Relaxed structures from a DFT study of interstitial H in amorphous InGaZnO4 (cooled at 270 K/ps)

They can include metastable forms and reference structures, such as a clean host or a free molecule. Learned potentials proposed many of the starting structures, and made any amorphous part.

A periodic cell (24 Ga, 1 H, 24 In, 96 O and 24 Zn atoms, charge +1), relaxed in r2SCAN:
169
Lattice="13.0612 0 0 0 13.0612 0 0 0 13.0612" pbc="T T T"
In 2.169 12.22 0.039
Ga 1.268 2.579 0.224
O 2.17 4.257 0.15
O 9.517 6.04 0.285
O 10.665 13.054 0.359
Ga 6.541 3.936 0.519
In 7.571 7.024 0.527
O 10.708 10.096 0.526
O 12.558 1.875 0.553
O 3.57 10.848 0.647
Ga 11.733 11.576 0.654
O 8.509 8.872 0.852
In 11.452 6.125 1.045
O 5.735 8.404 1.134
O 7.734 12.13 1.22
In 6.914 10.202 1.586
O 5.168 4.043 1.723
O 7.895 3.857 1.78
O 11.817 7.973 1.782
Ga 11.501 1.024 1.886
In 5.676 0.018 1.951
O 1.691 2.68 2.111
In 3.17 4.37 2.138
O 2.148 12.658 2.076
O 11.396 4.433 2.171
In 10.026 9.111 2.315
O 12.072 12.28 2.386
O 9.811 1.579 2.55
Zn 9.641 3.626 2.513
Zn 8.593 0.029 2.613
O 4.331 1.449 2.623
O 6.952 6.661 2.598
O 3.406 8.396 2.577
O 1.425 5.381 2.731
O 1.125 10.132 2.699
In 3.36 10.5 2.716
O 5.384 11.159 2.672
Ga 2.561 1.231 2.802
Ga 5.149 7.586 2.754
Zn 6.647 4.79 2.977
Ga 12.933 8.855 2.955
In 0.075 3.803 3.118
O 8.219 10.008 3.296
O 4.233 6.075 3.405
O 6.935 0.708 3.494
O 12.283 1.834 3.477
In 0.816 11.999 3.558
In 2.279 6.998 3.803
O 11.493 9.747 3.849
Zn 7.722 7.981 3.924
O 9.58 7.784 3.986
Zn 4.922 2.529 4.133
O 0.386 7.644 4.186
O 5.872 8.523 4.199
O 9.41 12.516 4.35
O 1.706 0.861 4.407
O 3.308 3.638 4.361
Zn 11.082 11.588 4.403
O 9.675 3.649 4.636
O 2.859 11.394 4.606
In 9.813 1.503 4.729
O 6.222 4.024 4.696
Ga 13.036 1.506 5.221
In 8.119 10.876 5.189
O 12.631 12.559 5.172
Ga 6.577 0.602 5.296
O 0.066 3.59 5.257
Ga 10.562 8.695 5.254
In 4.591 5.247 5.35
O 4.838 1.151 5.551
Zn 7.957 3.735 5.593
O 2.498 5.933 5.727
O 2.42 8.592 5.843
O 7.995 1.697 5.92
Zn 11.213 3.842 5.915
In 3.012 0.256 6.034
Zn 0.168 8.144 6.002
Ga 5.645 8.7 6
O 10.018 10.356 5.95
In 2.044 3.828 6.099
Ga 2.938 10.302 6.106
O 11.316 1.74 6.203
O 11.396 7.466 6.248
O 6.833 12.094 6.227
O 7.446 9.062 6.342
O 5.014 7.045 6.554
O 1.528 1.705 6.743
O 4.681 10.114 6.692
Zn 13.055 11.706 6.841
O 12.708 9.814 6.944
Ga 2.831 7.232 7.013
O 4.126 4.146 7.13
O 1.96 11.611 7.059
O 7.713 4.496 7.342
O 10.684 4.653 7.602
O 0.958 7.372 7.749
Zn 10.29 11.218 7.711
Zn 5.604 11.546 7.679
Zn 5.956 3.885 7.832
Zn 10.775 6.667 7.817
Zn 7.962 1.317 7.874
O 4.041 12.872 8.008
O 1.388 4.152 8.144
Ga 8.077 8.734 8.067
H 0.526 6.647 8.235
O 11.834 12.345 8.193
In 10.973 1.237 8.306
O 6.24 2.028 8.275
O 9.177 12.933 8.342
O 9.046 7.225 8.413
Ga 9.079 4.313 8.549
Zn 5.48 6.799 8.543
Ga 1.275 2.159 8.564
O 3.493 6.791 8.648
In 0.432 9.305 8.719
O 9.021 10.149 8.702
Ga 4.677 1.355 8.813
O 12.522 2.53 8.783
Zn 12.459 4.417 8.765
O 9.293 2.486 8.926
O 6.482 8.381 9.028
O 2.519 9.503 9.018
In 3.245 4.665 9.126
In 2.45 11.678 9.154
O 3.179 2.465 9.316
O 5.438 5.019 9.424
O 11.988 6.178 9.37
O 1.379 0.526 9.535
O 6.201 11.489 9.515
In 8.237 11.731 9.835
Zn 12.684 12.713 10.039
O 0.512 11.002 10.094
O 8.644 5.046 10.258
Zn 8.951 7.044 10.325
In 2.762 7.794 10.36
O 4.969 0.912 10.588
O 2.106 5.749 10.632
O 0.109 8.463 10.607
O 11.348 0.88 10.67
Zn 9.371 1.747 10.779
Zn 6.671 4.785 10.832
Zn 2.847 1.167 10.868
Ga 6.26 8.729 10.853
Ga 11.995 7.102 10.956
O 3.09 11.996 11.123
O 8.011 0.457 11.244
O 4.671 7.853 11.255
O 10.425 7.965 11.319
In 5.14 11.876 11.342
O 0.373 3.243 11.582
O 7.823 8.046 11.551
Ga 0.756 9.909 11.625
O 9.006 10.912 11.569
Ga 6.392 1.306 11.733
Ga 11.883 2.212 11.885
O 10.23 3.01 11.938
Ga 1.084 4.976 11.919
O 6.757 3.036 11.976
Zn 9.417 4.662 12.091
O 2.212 8.898 12.089
O 5.903 10.123 12.067
O 12.637 6.027 12.339
Ga 9.467 9.285 12.264
O 2.258 1.181 12.65
O 6.641 5.51 12.608
O 0.287 11.236 12.825
Zn 8.951 12.426 12.786
O 5.577 0.195 12.95
In 4.139 9.029 12.96

A periodic cell (24 Ga, 1 H, 24 In, 96 O and 24 Zn atoms, charge +1), relaxed in HSE06:
169
Lattice="13.0612 0 0 0 13.0612 0 0 0 13.0612" pbc="T T T"
In 2.164 12.224 0.036
Ga 1.264 2.584 0.223
O 2.159 4.264 0.158
O 9.521 6.032 0.295
O 10.666 13.034 0.371
Ga 6.539 3.941 0.526
In 7.58 7.026 0.53
O 10.703 10.087 0.54
O 12.553 1.882 0.553
O 3.509 10.818 0.658
Ga 11.738 11.563 0.66
O 8.501 8.872 0.866
In 11.45 6.125 1.037
O 5.708 8.444 1.147
O 7.733 12.102 1.238
O 5.149 4.057 1.704
In 6.915 10.195 1.655
O 7.882 3.858 1.794
O 11.812 7.957 1.8
In 5.665 0.014 1.944
Ga 11.505 1.017 1.883
O 1.699 2.687 2.106
In 3.163 4.373 2.133
O 2.132 12.673 2.063
O 11.405 4.45 2.177
In 10.026 9.091 2.316
O 12.076 12.278 2.387
Zn 9.64 3.626 2.522
Zn 8.588 0.031 2.619
O 4.329 1.445 2.617
O 9.823 1.573 2.565
O 6.935 6.672 2.577
O 3.393 8.395 2.649
O 5.354 11.165 2.65
O 1.432 5.371 2.742
O 1.106 10.14 2.701
In 3.341 10.483 2.716
Ga 2.56 1.234 2.795
Ga 5.135 7.599 2.761
Zn 6.612 4.8 2.968
Ga 12.927 8.854 2.96
In 0.076 3.802 3.11
O 8.228 9.999 3.321
O 4.234 6.074 3.408
O 6.921 0.693 3.48
O 12.309 1.835 3.456
In 0.824 12.005 3.548
In 2.271 6.98 3.811
O 11.478 9.741 3.841
Zn 7.723 7.957 3.921
O 9.581 7.78 3.986
Zn 4.902 2.524 4.144
O 0.402 7.666 4.196
O 5.883 8.517 4.201
O 1.717 0.857 4.403
O 3.302 3.646 4.368
Zn 11.091 11.594 4.38
O 9.413 12.516 4.356
O 9.667 3.635 4.642
O 2.851 11.383 4.599
In 9.799 1.498 4.735
O 6.208 4.036 4.694
Ga 13.038 1.504 5.196
O 0.073 3.582 5.244
Ga 10.559 8.696 5.246
In 8.14 10.867 5.204
O 12.647 12.554 5.16
Ga 6.574 0.585 5.278
In 4.58 5.251 5.348
O 4.834 1.123 5.536
Zn 7.941 3.728 5.59
O 2.492 5.937 5.728
O 7.985 1.684 5.908
Zn 11.212 3.834 5.909
O 2.402 8.604 5.888
In 3.009 0.257 6.034
Zn 0.17 8.158 6.02
Ga 5.649 8.7 5.998
O 10.025 10.351 5.954
In 2.042 3.83 6.093
Ga 2.944 10.305 6.104
O 11.316 1.732 6.182
O 11.396 7.483 6.249
O 6.84 12.082 6.202
O 7.445 9.062 6.352
O 5.015 7.046 6.543
O 1.548 1.712 6.73
O 4.685 10.114 6.68
Zn 0.004 11.707 6.837
Ga 2.814 7.227 7.021
O 12.715 9.823 6.982
O 4.127 4.162 7.122
O 1.977 11.615 7.062
O 7.718 4.48 7.347
O 10.689 4.654 7.603
Zn 10.3 11.215 7.72
Zn 5.607 11.555 7.662
Zn 5.953 3.874 7.84
Zn 10.778 6.668 7.813
O 0.953 7.374 7.774
Zn 7.97 1.321 7.869
O 4.04 12.877 8.013
O 1.401 4.146 8.132
Ga 8.079 8.737 8.072
O 11.839 12.362 8.184
In 10.984 1.242 8.289
O 6.235 2.015 8.265
H 0.5 6.674 8.271
O 9.057 7.242 8.421
O 9.187 12.94 8.36
Ga 1.288 2.158 8.545
Ga 9.085 4.308 8.546
Zn 5.477 6.788 8.52
O 3.49 6.785 8.643
In 0.467 9.312 8.732
O 9.012 10.159 8.701
Ga 4.68 1.352 8.822
O 12.536 2.524 8.755
Zn 12.47 4.417 8.755
O 9.312 2.483 8.914
O 6.488 8.364 9.032
In 3.247 4.663 9.116
O 2.534 9.506 9.054
In 2.456 11.683 9.159
O 3.188 2.471 9.311
O 5.431 5.014 9.423
O 12.002 6.183 9.373
O 1.397 0.533 9.521
O 6.226 11.553 9.494
In 8.25 11.734 9.839
Zn 12.699 12.729 10.021
O 0.537 11.016 10.093
O 8.639 5.043 10.25
Zn 8.947 7.045 10.33
In 2.788 7.776 10.365
O 4.976 0.93 10.598
O 2.118 5.741 10.631
O 0.068 8.5 10.608
O 11.368 0.898 10.671
Zn 9.401 1.731 10.768
Zn 6.657 4.775 10.838
Ga 6.251 8.694 10.849
Zn 2.849 1.173 10.867
Ga 11.994 7.114 10.955
O 3.102 12.009 11.121
O 8.023 0.462 11.255
O 4.675 7.812 11.274
O 10.416 7.952 11.339
In 5.149 11.896 11.302
O 0.363 3.262 11.597
O 7.816 8.044 11.563
Ga 0.77 9.913 11.617
O 9.002 10.902 11.567
Ga 6.405 1.302 11.743
Ga 11.882 2.227 11.893
O 10.229 3.013 11.935
Ga 1.087 4.988 11.922
O 6.734 3.033 11.993
O 5.845 10.118 11.987
Zn 9.398 4.66 12.087
O 2.219 8.886 12.065
O 12.644 6.046 12.34
Ga 9.462 9.283 12.275
O 2.235 1.178 12.641
O 6.673 5.506 12.614
O 0.29 11.23 12.822
Zn 8.944 12.405 12.798
O 5.598 0.171 12.943
In 4.149 9.056 12.926

A periodic cell (24 Ga, 24 In, 96 O and 24 Zn atoms), relaxed in r2SCAN:
168
Lattice="13.0612 0 0 0 13.0612 0 0 0 13.0612" pbc="T T T"
In 2.168 12.216 0.029
Ga 1.291 2.591 0.234
O 2.182 4.279 0.185
O 9.528 6.019 0.321
O 10.671 13.055 0.354
Ga 6.533 3.938 0.537
In 7.577 7.021 0.539
O 10.707 10.106 0.534
O 12.577 1.879 0.555
O 3.538 10.816 0.634
Ga 11.746 11.579 0.645
O 8.502 8.881 0.862
In 11.464 6.13 1.086
O 5.733 8.403 1.133
O 7.734 12.137 1.221
In 6.903 10.205 1.583
O 5.158 4.069 1.739
O 7.882 3.848 1.804
O 11.821 7.977 1.832
Ga 11.516 1.027 1.885
In 5.688 0.028 1.951
O 1.702 2.686 2.124
O 2.163 12.657 2.07
In 3.165 4.407 2.188
O 11.404 4.429 2.198
In 10.022 9.137 2.318
O 12.1 12.29 2.364
O 9.822 1.582 2.543
Zn 9.638 3.63 2.518
O 3.39 8.381 2.532
Zn 8.607 0.023 2.616
O 4.345 1.456 2.625
O 6.938 6.664 2.604
O 5.371 11.167 2.647
O 1.117 10.125 2.725
In 3.356 10.484 2.706
Ga 2.576 1.232 2.802
O 1.42 5.413 2.795
Ga 5.137 7.591 2.758
Zn 6.635 4.796 3
Ga 12.921 8.858 3.019
In 0.088 3.804 3.139
O 8.207 10.042 3.296
O 6.946 0.693 3.505
O 12.296 1.825 3.486
O 4.235 6.092 3.453
In 0.817 12.004 3.551
In 2.301 7.041 3.89
O 9.541 7.797 3.947
Zn 7.686 8.006 3.924
O 11.464 9.753 3.872
Zn 4.923 2.538 4.147
O 5.843 8.57 4.186
O 0.397 7.691 4.283
O 9.42 12.528 4.35
O 1.72 0.841 4.402
O 3.314 3.636 4.359
Zn 11.076 11.579 4.487
O 9.684 3.651 4.638
O 2.896 11.371 4.608
In 9.82 1.51 4.729
O 6.226 4.007 4.709
Ga 13.047 1.493 5.236
In 8.088 10.902 5.191
O 12.651 12.542 5.187
Ga 6.577 0.625 5.308
O 0.081 3.572 5.271
Ga 10.462 8.71 5.256
In 4.622 5.274 5.41
O 4.827 1.142 5.548
Zn 7.968 3.745 5.605
O 2.726 8.486 5.738
O 2.511 5.888 5.767
O 8.007 1.703 5.926
Zn 11.226 3.837 5.926
O 9.989 10.388 5.945
In 3.015 0.207 6.029
Ga 5.664 8.638 6.013
In 2.071 3.798 6.099
Zn 13.014 8.039 6.083
Ga 3.006 10.236 6.083
O 11.324 1.732 6.204
O 11.19 7.422 6.247
O 6.833 12.125 6.248
O 7.472 9.088 6.332
O 5.447 6.89 6.522
O 1.526 1.667 6.74
O 4.737 10.083 6.716
Zn 0.011 11.656 6.852
O 12.559 9.81 6.992
O 1.976 11.521 7.036
O 4.152 4.085 7.135
Ga 2.495 7.209 7.075
O 7.747 4.453 7.374
O 10.713 4.644 7.6
O 0.787 7.364 7.704
Zn 10.349 11.176 7.732
Zn 5.616 11.529 7.689
Zn 7.987 1.314 7.882
Zn 5.984 3.866 7.853
Zn 10.794 6.654 7.905
O 4.03 12.846 8.005
O 1.414 4.124 8.141
Ga 8.077 8.729 8.065
O 11.856 12.362 8.188
In 11.002 1.251 8.316
O 6.246 1.994 8.27
O 9.03 7.221 8.442
O 9.202 12.931 8.351
O 3.509 6.781 8.54
Zn 5.52 6.77 8.479
Ga 1.272 2.145 8.562
Ga 9.125 4.31 8.571
Zn 12.55 4.5 8.75
In 0.411 9.196 8.702
O 9.042 10.138 8.71
Ga 4.674 1.335 8.803
O 12.535 2.566 8.787
O 9.315 2.478 8.947
O 6.476 8.39 9.028
O 2.51 9.458 8.992
In 3.266 4.66 9.099
In 2.435 11.63 9.14
O 3.182 2.442 9.312
O 5.441 5.013 9.432
O 1.38 0.501 9.521
O 6.219 11.502 9.519
O 11.744 6.052 9.554
In 8.256 11.731 9.825
Zn 12.692 12.685 10.034
O 0.513 10.965 10.059
O 8.638 5.031 10.277
Zn 8.96 7.038 10.347
In 2.803 7.761 10.307
O 4.974 0.897 10.583
O 2.145 5.733 10.628
O 0.047 8.454 10.628
O 11.38 0.88 10.679
Zn 9.398 1.742 10.794
Zn 6.672 4.784 10.844
Ga 6.254 8.705 10.849
Zn 2.842 1.146 10.854
Ga 11.97 7.088 11.024
O 3.086 11.988 11.107
O 8.021 0.466 11.25
O 4.677 7.811 11.257
In 5.138 11.865 11.332
O 10.403 7.96 11.388
O 0.403 3.26 11.6
O 7.811 8.034 11.567
Ga 0.756 9.887 11.598
O 8.99 10.915 11.578
Ga 6.39 1.299 11.731
Ga 11.914 2.225 11.882
Ga 1.114 4.997 11.936
O 6.729 3.03 11.996
O 10.254 3.009 11.954
O 2.221 8.874 12.033
Zn 9.451 4.675 12.081
O 5.876 10.104 12.054
Ga 9.454 9.295 12.28
O 12.684 6.05 12.406
O 2.262 1.181 12.644
O 6.646 5.507 12.623
O 0.291 11.224 12.8
Zn 8.952 12.436 12.787
O 5.575 0.182 12.946
In 4.122 8.997 12.955

A periodic cell (24 Ga, 1 H, 24 In, 96 O and 24 Zn atoms, charge -1), relaxed in r2SCAN:
169
Lattice="13.0612 0 0 0 13.0612 0 0 0 13.0612" pbc="T T T"
Zn 8.779 3.968 0.034
In 2.193 12.277 0.028
Ga 1.257 2.627 0.274
O 2.063 4.348 0.279
O 9.322 5.885 0.272
O 10.692 13.042 0.402
In 7.488 6.982 0.451
O 10.72 10.08 0.521
O 12.581 1.864 0.616
O 3.534 10.856 0.637
Ga 11.747 11.559 0.685
O 8.477 8.846 0.833
In 11.265 6.076 0.947
O 5.705 8.442 1.125
O 7.777 12.116 1.228
O 5.024 4.162 1.564
In 6.93 10.197 1.614
O 8.122 3.724 1.819
O 11.789 7.87 1.816
Ga 11.548 0.999 1.949
In 5.728 0.05 1.95
O 2.161 12.678 2.08
O 1.705 2.696 2.168
O 11.432 4.452 2.191
In 3.103 4.439 2.284
In 10.014 9.064 2.266
O 12.104 12.255 2.416
O 6.864 6.585 2.505
O 4.364 1.468 2.63
Zn 6.657 4.609 2.624
O 3.398 8.392 2.593
O 5.382 11.183 2.636
Zn 8.647 13.056 2.636
O 9.883 1.516 2.65
Zn 9.754 3.618 2.733
Ga 5.127 7.561 2.734
O 1.102 10.101 2.678
In 3.371 10.48 2.696
Ga 2.591 1.243 2.829
O 1.398 5.444 2.919
Ga 12.907 8.808 2.956
In 0.079 3.833 3.173
O 8.235 9.976 3.304
O 6.978 0.667 3.509
O 12.359 1.825 3.513
O 4.199 6.092 3.463
In 0.848 11.966 3.563
Zn 7.684 7.877 3.83
O 11.441 9.691 3.806
O 9.532 7.675 3.881
In 2.307 7.086 3.954
Zn 4.958 2.52 4.165
O 5.888 8.504 4.174
O 0.419 7.79 4.333
O 1.754 0.815 4.435
O 3.341 3.614 4.385
O 9.44 12.463 4.385
O 6.256 4.016 4.513
Zn 11.108 11.514 4.469
O 2.9 11.348 4.607
O 9.767 3.593 4.738
In 9.852 1.434 4.814
Ga 0.036 1.484 5.249
Ga 10.44 8.614 5.165
In 8.141 10.847 5.211
O 12.681 12.489 5.201
Ga 6.609 0.581 5.306
O 0.133 3.552 5.309
In 4.688 5.263 5.368
O 4.862 1.111 5.545
Zn 7.942 3.726 5.486
O 2.541 5.895 5.795
O 2.769 8.496 5.767
O 8.009 1.695 5.908
O 10.037 10.28 5.909
Zn 11.303 3.79 5.996
Ga 5.724 8.624 6.003
In 3.055 0.213 6.063
In 2.118 3.813 6.136
Zn 13.009 8.135 6.126
Ga 3.064 10.242 6.094
O 11.39 1.68 6.234
O 11.231 7.422 6.223
O 6.864 12.083 6.234
O 7.52 9.062 6.351
O 5.448 6.887 6.524
O 4.798 10.083 6.705
O 1.581 1.661 6.771
Zn 0.082 11.736 6.911
O 4.19 4.104 7.116
Ga 2.537 7.211 7.092
O 2.031 11.517 7.074
O 7.771 4.474 7.244
O 12.475 9.893 7.155
O 10.771 4.683 7.596
O 0.838 7.477 7.71
Zn 10.656 10.847 7.727
Zn 5.679 11.517 7.704
Zn 6.031 3.92 7.824
Zn 8.01 1.366 7.882
Zn 10.853 6.686 7.907
O 4.093 12.858 8.047
Ga 8.148 8.735 8.088
O 6.271 2.043 8.211
O 1.47 4.128 8.187
O 11.905 12.347 8.264
O 9.223 13.014 8.335
In 11.016 1.218 8.354
Ga 9.135 4.36 8.473
Zn 5.546 6.803 8.483
O 9.123 7.266 8.495
Ga 1.307 2.159 8.584
O 3.527 6.791 8.573
O 12.562 2.565 8.748
O 9.139 10.157 8.684
Ga 4.744 1.365 8.825
Zn 12.562 4.488 8.789
In 0.495 9.263 8.77
O 9.354 2.537 8.897
O 6.509 8.436 8.992
In 3.331 4.665 9.142
O 2.58 9.505 9.052
In 2.506 11.682 9.199
O 3.244 2.453 9.324
O 5.495 5.041 9.403
O 11.873 6.122 9.51
O 6.329 11.548 9.512
O 1.433 0.54 9.566
In 8.386 11.783 9.777
O 8.669 5.034 10.126
O 0.602 11.03 10.134
Zn 12.743 12.752 10.096
In 2.818 7.764 10.333
Zn 9.043 6.914 10.427
O 5.118 1.012 10.609
O 11.397 0.942 10.71
Zn 6.88 4.892 10.74
O 2.162 5.739 10.671
O 0.01 8.537 10.668
Zn 9.387 1.916 10.755
Ga 6.297 8.773 10.807
Zn 2.937 1.229 10.902
Ga 11.988 7.11 11.019
O 3.212 12.106 11.136
O 4.702 7.914 11.207
O 8.093 0.537 11.268
In 5.284 11.987 11.326
O 10.413 7.91 11.476
O 7.837 8.064 11.519
O 9.024 10.939 11.56
O 0.324 3.289 11.661
Ga 0.77 9.914 11.661
Ga 6.523 1.444 11.791
H 4.245 3.685 11.867
Ga 11.82 2.254 11.997
Ga 1.072 5.019 11.956
O 5.918 10.17 12.028
O 10.143 2.992 12.135
O 6.928 3.176 12.12
O 2.23 8.88 12.058
Ga 9.425 9.292 12.256
O 6.31 5.684 12.425
O 12.665 6.088 12.408
O 2.274 1.247 12.666
Ga 5.357 4.158 12.843
O 0.312 11.259 12.847
Zn 8.977 12.474 12.773
In 4.168 9.088 12.896
O 5.668 0.293 12.961

A periodic cell (24 Ga, 1 H, 24 In, 96 O and 24 Zn atoms, charge -1), relaxed in HSE06:
169
Lattice="13.0612 0 0 0 13.0612 0 0 0 13.0612" pbc="T T T"
Zn 8.794 3.986 0.041
In 2.185 12.277 0.028
Ga 1.251 2.631 0.272
O 2.049 4.353 0.287
O 9.349 5.904 0.296
O 10.69 13.028 0.414
In 7.51 6.985 0.454
O 10.712 10.081 0.533
O 12.57 1.877 0.617
O 3.483 10.832 0.644
Ga 11.751 11.553 0.687
O 8.471 8.852 0.847
In 11.287 6.08 0.96
O 5.688 8.481 1.137
O 7.777 12.094 1.248
O 5.011 4.164 1.565
In 6.933 10.191 1.678
O 8.144 3.748 1.827
O 11.794 7.873 1.821
In 5.721 0.044 1.945
Ga 11.555 0.994 1.949
O 2.146 12.691 2.069
O 1.715 2.701 2.163
O 11.453 4.468 2.206
In 3.101 4.442 2.285
In 10.018 9.055 2.263
O 12.114 12.256 2.412
O 6.853 6.593 2.483
Zn 8.645 -0.001 2.646
O 4.363 1.457 2.627
Zn 6.653 4.608 2.617
O 3.392 8.394 2.639
O 5.358 11.189 2.616
O 9.899 1.51 2.672
Zn 9.772 3.62 2.749
Ga 5.12 7.572 2.736
O 1.093 10.109 2.686
In 3.359 10.468 2.694
Ga 2.591 1.243 2.823
O 1.409 5.437 2.931
Ga 12.907 8.812 2.961
In 0.093 3.832 3.172
O 8.249 9.971 3.328
O 6.966 0.658 3.498
O 12.387 1.827 3.498
O 4.2 6.097 3.464
In 0.856 11.973 3.554
Zn 7.689 7.849 3.82
O 11.433 9.687 3.798
O 9.539 7.672 3.874
In 2.305 7.079 3.963
Zn 4.943 2.514 4.17
O 5.904 8.499 4.171
O 0.431 7.801 4.332
O 1.764 0.809 4.431
O 3.337 3.62 4.387
O 9.444 12.463 4.398
O 6.246 4.02 4.512
Zn 11.115 11.516 4.459
O 2.899 11.341 4.598
O 9.76 3.578 4.748
In 9.842 1.428 4.824
Ga 0.041 1.484 5.232
Ga 10.445 8.61 5.154
In 8.164 10.838 5.227
O 12.697 12.48 5.191
Ga 6.607 0.564 5.293
O 0.139 3.548 5.301
In 4.682 5.264 5.359
O 4.859 1.086 5.534
Zn 7.93 3.718 5.489
O 2.54 5.898 5.795
O 2.753 8.501 5.784
O 8 1.679 5.901
O 10.05 10.27 5.909
Zn 11.303 3.782 5.994
Ga 5.732 8.626 5.995
In 3.052 0.214 6.062
In 2.119 3.821 6.13
Zn 13.017 8.131 6.133
Ga 3.07 10.244 6.084
O 11.39 1.671 6.219
O 11.236 7.435 6.221
O 6.869 12.068 6.209
O 7.52 9.065 6.36
O 5.441 6.891 6.507
O 4.8 10.079 6.694
O 1.594 1.667 6.756
Zn 0.088 11.733 6.909
O 4.187 4.119 7.104
Ga 2.539 7.209 7.095
O 2.044 11.517 7.071
O 12.49 9.893 7.186
O 7.768 4.455 7.25
O 10.769 4.682 7.596
O 0.846 7.48 7.716
Zn 10.675 10.819 7.736
Zn 5.679 11.525 7.687
Zn 6.021 3.906 7.831
Zn 8.011 1.381 7.885
Zn 10.848 6.682 7.901
O 4.085 12.86 8.05
Ga 8.144 8.742 8.094
O 6.258 2.031 8.212
O 1.478 4.122 8.176
In 11.019 1.222 8.344
O 11.901 12.358 8.254
O 9.222 13.037 8.374
Ga 9.134 4.356 8.474
Zn 5.538 6.794 8.463
O 9.132 7.288 8.496
Ga 1.313 2.158 8.564
O 3.522 6.786 8.575
O 12.569 2.558 8.727
O 9.127 10.173 8.673
Ga 4.738 1.357 8.836
Zn 12.561 4.486 8.79
In 0.515 9.252 8.781
O 9.368 2.541 8.896
O 6.511 8.42 9
In 3.327 4.662 9.135
O 2.583 9.502 9.078
In 2.504 11.678 9.199
O 3.243 2.457 9.319
O 5.483 5.036 9.399
O 1.441 0.541 9.546
O 11.873 6.125 9.516
O 6.343 11.605 9.493
In 8.388 11.784 9.781
O 8.65 5.047 10.11
O 0.613 11.033 10.128
Zn 12.749 12.762 10.076
In 2.837 7.749 10.341
Zn 9.041 6.923 10.423
O 5.109 1.021 10.621
O 11.41 0.959 10.711
Zn 6.867 4.875 10.741
O 2.161 5.734 10.668
O 13.046 8.558 10.669
Zn 9.406 1.89 10.753
Ga 6.284 8.736 10.811
Zn 2.922 1.224 10.896
Ga 11.982 7.12 11.02
O 3.211 12.107 11.132
O 4.7 7.874 11.233
O 8.091 0.539 11.285
In 5.28 11.998 11.294
O 10.406 7.919 11.475
O 7.832 8.064 11.534
O 9.019 10.933 11.555
O 0.314 3.307 11.672
Ga 0.781 9.915 11.651
Ga 6.52 1.436 11.801
H 4.233 3.75 11.861
Ga 11.817 2.269 12.001
Ga 1.072 5.029 11.963
O 2.236 8.875 12.04
O 5.862 10.166 11.954
O 10.14 2.996 12.129
O 6.899 3.168 12.126
Ga 9.42 9.293 12.264
O 6.349 5.677 12.444
O 12.665 6.102 12.409
O 2.243 1.239 12.655
Ga 5.358 4.175 12.85
O 0.313 11.253 12.84
Zn 8.969 12.454 12.785
In 4.173 9.109 12.877
O 5.681 0.265 12.957
